Relaxed surfaces of RhCd2 (P4/mmm)

Miller indices refer to the conventional cell with roughly a = 4.6 Å, c = 3.0 Å. A slab's termination, or an adsorbate's site, needn't be the most stable one. Unless it was free, the lattice is the bulk crystal's, which may come from another functional.

A (100) slab (12 Cd and 6 Rh atoms), relaxed in r2SCAN+rVV10:
18
Lattice="3.023 0 0 0 8.9949 0 0 0 27.8723" pbc="T T F"
Cd 1.511 0 7.151
Rh 0 0 9.349
Cd 1.511 2.276 9.428
Cd 1.511 6.719 9.428
Rh 0 4.497 9.544
Cd 1.511 0 11.623
Cd 1.511 4.497 11.738
Rh 0 0 13.866
Cd 1.511 2.249 13.936
Cd 1.511 6.746 13.936
Rh 0 4.497 14.006
Cd 1.511 0 16.134
Cd 1.511 4.497 16.249
Rh 0 0 18.329
Cd 1.511 2.222 18.444
Cd 1.511 6.773 18.444
Rh 0 4.497 18.523
Cd 1.511 4.497 20.721

A (100) slab (6 Cd and 3 Rh atoms), relaxed in r2SCAN+rVV10 with the first 3 atoms held:
9
Lattice="3.023 0 0 0 4.4974 0 0 0 25.6236" pbc="T T F"
Rh 0 0 11.687
Cd 1.511 2.249 11.687
Cd 1.511 0 13.936
Rh 0 0 7.228
Cd 1.511 2.249 7.157
Cd 1.511 0 9.426
Cd 1.511 2.249 16.127
Rh 0 0 16.207
Cd 1.511 0 18.419

A (111) slab (14 Cd and 7 Rh atoms), relaxed in r2SCAN+rVV10:
21
Lattice="5.419 0 0 1.6863 5.1499 0 0 0 27.5261" pbc="T T F"
Cd 2.606 0.058 7.193
Cd 0.866 2.458 7.193
Rh 7.003 5.076 7.311
Rh 5.415 3.925 9.341
Cd 4.548 1.363 9.402
Cd 2.71 3.898 9.402
Cd 2.88 0.109 11.566
Cd 1 2.703 11.566
Rh 3.711 2.69 11.584
Rh 2.046 1.483 13.763
Cd 4.756 1.483 13.763
Cd 2.889 4.058 13.763
Rh 0.382 0.277 15.943
Cd 3.092 0.263 15.96
Cd 1.212 2.857 15.96
Cd 4.963 1.604 18.124
Cd 3.068 4.218 18.124
Rh 5.783 4.192 18.185
Rh 4.195 3.04 20.215
Cd 3.227 0.508 20.333
Cd 1.487 2.909 20.333

A (101) slab (24 Cd and 12 Rh atoms), relaxed in r2SCAN+rVV10:
36
Lattice="5.419 0 0 0 8.9949 0 0 0 29.4333" pbc="T T F"
Cd 2.967 0 7.231
Rh 0.265 0 7.376
Cd 0.809 2.368 8.46
Cd 0.809 6.627 8.46
Rh 1.689 0 9.648
Cd 4.392 4.497 9.603
Cd 4.41 0 9.75
Rh 1.664 4.497 9.809
Cd 2.553 2.214 10.934
Cd 2.553 6.78 10.934
Rh 3.356 4.497 12.148
Cd 0.709 0 12.193
Rh 3.411 0 12.249
Cd 0.637 4.497 12.248
Cd 4.215 2.275 13.462
Cd 4.215 6.72 13.462
Cd 2.339 0 14.744
Rh 5.052 0 14.673
Cd 2.36 4.497 14.689
Rh 5.066 4.497 14.76
Cd 0.484 2.222 15.972
Cd 0.484 6.772 15.972
Cd 4.062 0 17.185
Rh 1.288 4.497 17.185
Cd 3.99 4.497 17.24
Rh 1.343 0 17.285
Cd 2.146 2.283 18.499
Cd 2.146 6.712 18.499
Rh 3.035 0 19.624
Cd 0.289 4.497 19.683
Cd 0.307 0 19.831
Rh 3.01 4.497 19.785
Cd 3.89 2.129 20.973
Cd 3.89 6.866 20.973
Rh 4.434 4.497 22.058
Cd 1.732 4.497 22.202

A (001) slab (20 Cd and 10 Rh atoms), relaxed in r2SCAN+rVV10:
30
Lattice="6.3603 0 0 0 6.3603 0 0 0 29.4948" pbc="T T F"
Rh 0 0 7.473
Cd 1.644 1.644 8.719
Cd 4.717 1.644 8.719
Cd 1.644 4.717 8.719
Cd 4.717 4.717 8.719
Rh 0 0 10.18
Rh 3.18 3.18 10.249
Cd 1.576 1.576 11.734
Cd 4.785 1.576 11.734
Cd 1.576 4.785 11.734
Cd 4.785 4.785 11.734
Rh 3.18 3.18 13.223
Rh 0 0 13.255
Cd 1.59 1.59 14.747
Cd 4.77 1.59 14.747
Cd 1.59 4.77 14.747
Cd 4.77 4.77 14.747
Rh 3.18 3.18 16.24
Rh 0 0 16.272
Cd 1.604 1.604 17.761
Cd 4.756 1.604 17.761
Cd 1.604 4.756 17.761
Cd 4.756 4.756 17.761
Rh 0 0 19.245
Rh 3.18 3.18 19.315
Cd 1.536 1.536 20.775
Cd 4.824 1.536 20.775
Cd 1.536 4.824 20.775
Cd 4.824 4.824 20.775
Rh 3.18 3.18 22.022
